Relaxed structures: Pm-3m AuZn(110) on Pm-3m TaIr3(110)

3 cells of AuZn(110) on 2 of TaIr3(110), with [1-11] along [1-10]; the film is strained by +1.1% and +1.1% in the plane and −0.8% along its normal. The learned potential PET-MAD placed the film on the substrate, for up to three pairs of terminations. DFT then relaxed up to 6 Å on each side of the interface, with the rest of the substrate held and the rest of the film rigid, and the same atoms of each slab alone.

The interface (18 Au, 30 Ir, 10 Ta and 18 Zn atoms), relaxed in r2SCAN+rVV10:
76
Lattice="0 5.4956 0 -7.772 0 0 0 0 38.4" pbc="T T F"
Ta -7.771 2.75 6.623
Ta -3.885 2.75 6.623
Ir -3.886 5.491 6.597
Ir 0 5.491 6.597
Ir -5.83 1.389 7.776
Ir -1.944 1.389 7.776
Ir -5.829 4.103 7.777
Ir -1.943 4.103 7.777
Ta -3.888 0 9.213
Ta -0.002 0 9.213
Ir -3.887 2.747 9.213
Ir -0.001 2.747 9.213
Ir -5.829 1.374 10.596
Ir -1.943 1.374 10.596
Ir -5.829 4.12 10.598
Ir -1.943 4.12 10.598
Ir -3.886 0 11.977
Ir 0 0 11.977
Ta -3.886 2.748 11.977
Ta 0 2.748 11.977
Ir -5.829 1.374 13.351
Ir -1.943 1.374 13.351
Ir -5.829 4.122 13.351
Ir -1.943 4.122 13.351
Ta -7.771 0.002 14.747
Ir -3.891 2.748 14.717
Ir -0.002 2.75 14.706
Ta -3.891 0.001 14.773
Ir -5.833 1.376 16.07
Ir -1.944 1.382 16.065
Ir -5.833 4.123 16.069
Ir -1.947 4.116 16.067
Ir -7.766 5.494 17.417
Ir -3.892 0.001 17.465
Ta -0.042 2.748 17.525
Ta -3.864 2.751 17.539
Ir -5.849 1.359 18.77
Ir -1.949 1.387 18.777
Ir -5.834 4.057 18.779
Ir -1.943 4.199 18.791
Zn -7.695 5.484 20.143
Au -7.747 2.748 20.426
Zn -4.972 5.339 20.759
Zn -2.502 2.951 20.901
Au -4.978 2.549 21.01
Au -2.435 0.215 21.148
Au -6.494 0.559 22.872
Zn -6.565 3.383 22.902
Zn -3.86 1.353 23.097
Au -1.185 2.104 23.07
Au -3.843 4.117 23.106
Zn -1.099 4.794 23.129
Au -2.588 0.258 25.238
Au -5.239 2.355 25.158
Zn -2.601 2.985 25.239
Zn -5.247 5.095 25.176
Zn -7.727 1.126 25.26
Au -0.009 3.865 25.341
Au -6.475 0.286 27.466
Zn -3.885 1.202 27.466
Au -1.294 2.118 27.466
Zn -6.475 3.034 27.466
Au -3.885 3.95 27.466
Zn -1.294 4.865 27.466
Au -2.59 0.285 29.625
Au -5.18 2.117 29.625
Au -7.771 3.949 29.625
Zn 0 1.203 29.658
Zn -2.591 3.035 29.658
Zn -5.181 4.867 29.658
Au -6.478 0.286 31.813
Au -1.296 2.117 31.813
Au -3.887 3.949 31.813
Zn -3.886 1.201 31.893
Zn -6.476 3.033 31.893
Zn -1.295 4.865 31.893

The strained slab of Pm-3m AuZn(110) alone (18 Au and 18 Zn atoms), relaxed in r2SCAN+rVV10:
36
Lattice="0 5.4956 0 -7.772 0 0 0 0 25.6" pbc="T T F"
Zn -0.023 1.185 7.238
Zn -2.613 3.017 7.238
Zn -5.204 4.849 7.238
Au -2.614 0.269 7.328
Au -5.204 2.101 7.328
Au -0.023 3.933 7.328
Au -6.499 0.27 9.543
Zn -3.908 1.185 9.463
Au -1.318 2.102 9.543
Zn -6.499 3.017 9.463
Au -3.909 3.933 9.543
Zn -1.318 4.849 9.463
Au -2.612 0.27 11.676
Zn -0.022 1.186 11.705
Au -5.203 2.102 11.676
Zn -2.612 3.018 11.705
Au -0.022 3.933 11.676
Zn -5.203 4.849 11.705
Au -6.498 0.269 13.884
Zn -3.908 1.185 13.884
Au -1.317 2.101 13.884
Zn -6.498 3.017 13.884
Au -3.908 3.932 13.884
Zn -1.317 4.848 13.884
Au -2.612 0.268 16.044
Au -5.203 2.1 16.044
Au -0.022 3.932 16.044
Zn -0.023 1.186 16.076
Zn -2.614 3.018 16.076
Zn -5.204 4.85 16.076
Au -6.5 0.269 18.231
Au -1.319 2.1 18.231
Au -3.91 3.932 18.231
Zn -3.908 1.184 18.312
Zn -6.499 3.016 18.312
Zn -1.318 4.847 18.312

The interface (18 Au, 30 Ir, 10 Ta and 18 Zn atoms), relaxed in r2SCAN+rVV10:
76
Lattice="0 5.4956 0 -7.772 0 0 0 0 38.4" pbc="T T F"
Ir -5.829 1.356 6.561
Ir -1.943 1.356 6.561
Ir -5.826 4.144 6.559
Ir -1.94 4.144 6.559
Ta -3.885 0.003 7.734
Ta 0.001 0.003 7.734
Ir -7.769 2.75 7.843
Ir -3.883 2.75 7.843
Ir -5.827 1.372 9.2
Ir -1.941 1.372 9.2
Ir -5.83 4.121 9.201
Ir -1.944 4.121 9.201
Ta -3.887 2.749 10.542
Ta -0.001 2.749 10.542
Ir -3.886 0.001 10.559
Ir 0 0.001 10.559
Ir -5.829 1.374 11.935
Ir -1.943 1.374 11.935
Ir -5.829 4.122 11.935
Ir -1.943 4.122 11.935
Ta -3.886 0 13.309
Ta 0 0 13.309
Ir -3.886 2.748 13.309
Ir 0 2.748 13.309
Ir -5.831 1.373 14.698
Ir -1.942 1.373 14.699
Ir -5.829 4.12 14.695
Ir -1.942 4.122 14.693
Ta -3.884 2.744 16.035
Ta -0.003 2.748 16.054
Ir -3.885 5.487 16.067
Ir -0.002 5.488 16.067
Ir -5.826 1.371 17.474
Ir -1.948 1.364 17.487
Ir -5.822 4.115 17.472
Ir -1.951 4.117 17.47
Ta -7.761 5.473 18.672
Ta -3.899 5.488 18.695
Ir -3.891 2.748 18.796
Ir -7.767 2.76 18.805
Zn -1.925 3.951 20.132
Zn -5.852 3.944 20.173
Au -5.879 1.302 20.321
Au -1.901 1.299 20.266
Zn -3.869 2.55 21.485
Au -3.884 5.178 21.576
Au -0.011 5.123 21.659
Zn -0.058 2.488 21.772
Zn -5.785 0.683 23.05
Au -2.142 1.539 23.143
Au -5.746 3.411 23.077
Zn -2.003 4.254 23.081
Au -3.957 5.144 24.933
Zn -4.032 2.373 25.011
Zn -6.631 4.458 25.234
Zn -1.318 0.41 25.253
Au -6.627 1.671 25.25
Au -1.46 3.195 25.343
Zn -5.331 0.534 27.42
Au -2.74 1.45 27.42
Zn -0.15 2.366 27.42
Au -5.331 3.282 27.42
Zn -2.74 4.198 27.42
Au -0.15 5.114 27.42
Zn -1.446 0.536 29.612
Au -6.627 1.449 29.58
Zn -4.037 2.368 29.612
Au -1.445 3.281 29.58
Zn -6.628 4.199 29.612
Au -4.036 5.113 29.58
Zn -5.332 0.533 31.848
Au -2.742 1.45 31.767
Zn -0.151 2.365 31.848
Au -5.333 3.282 31.767
Zn -2.741 4.197 31.848
Au -0.152 5.114 31.767
